Relaxed crystal structures

Ru3Al2Ge (Cmmm), relaxed in r2SCAN:
{"group": "Cmmm", "cell": {"a": 4.216, "b": 12.645, "c": 2.99}, "sites": [["Ru", "2a", 0, 0, 0], ["Ru", "4i", 0, 0.3376, 0], ["Al", "4j", 0, 0.171, 0.5], ["Ge", "2c", 0.5, 0, 0.5]]}

CaRu2Al2B (P4/mmm), relaxed in r2SCAN:
{"group": "P4/mmm", "cell": {"a": 4.193, "c": 5.517}, "sites": [["Ca", "1a", 0, 0, 0], ["Ru", "2e", 0, 0.5, 0.5], ["Al", "2h", 0.5, 0.5, 0.2453], ["B", "1b", 0, 0, 0.5]]}

CaRu2Al2B (P4/mmm), relaxed in PBEsol:
{"group": "P4/mmm", "cell": {"a": 4.169, "c": 5.495}, "sites": [["Ca", "1a", 0, 0, 0], ["Ru", "2e", 0, 0.5, 0.5], ["Al", "2h", 0.5, 0.5, 0.243], ["B", "1b", 0, 0, 0.5]]}

Ru3AuAl4 (Pmmm), relaxed in r2SCAN:
{"group": "Pmmm", "cell": {"a": 3.087, "b": 4.198, "c": 8.479}, "sites": [["Ru", "1a", 0, 0, 0], ["Ru", "2r", 0, 0.5, 0.2602], ["Au", "1c", 0, 0, 0.5], ["Al", "1f", 0.5, 0.5, 0], ["Al", "1h", 0.5, 0.5, 0.5], ["Al", "2s", 0.5, 0, 0.2315]]}

Ru3AuAl4 (P4/mmm), relaxed in r2SCAN:
{"group": "P4/mmm", "cell": {"a": 3.051, "c": 11.904}, "sites": [["Ru", "1a", 0, 0, 0], ["Ru", "2g", 0, 0, 0.2498], ["Au", "1b", 0, 0, 0.5], ["Al", "2h", 0.5, 0.5, 0.1209], ["Al", "2h", 0.5, 0.5, 0.3556]]}

ScRuAl (P4/nmm), relaxed in r2SCAN:
{"group": "P4/nmm", "origin": 2, "cell": {"a": 3.195, "c": 9.864}, "sites": [["Al", "2c", 0.25, 0.25, 0.0761], ["Ru", "2c", 0.25, 0.25, 0.7943], ["Sc", "2c", 0.25, 0.25, 0.3643]]}

Ru3Al2Ge (P-3m1), relaxed in r2SCAN:
{"group": "P-3m1", "cell": {"a": 4.22, "c": 5.161}, "sites": [["Ge", "1a", 0, 0, 0], ["Al", "2d", "1/3", "2/3", 0.3489], ["Ru", "1b", 0, 0, 0.5], ["Ru", "2d", "1/3", "2/3", 0.8444]]}
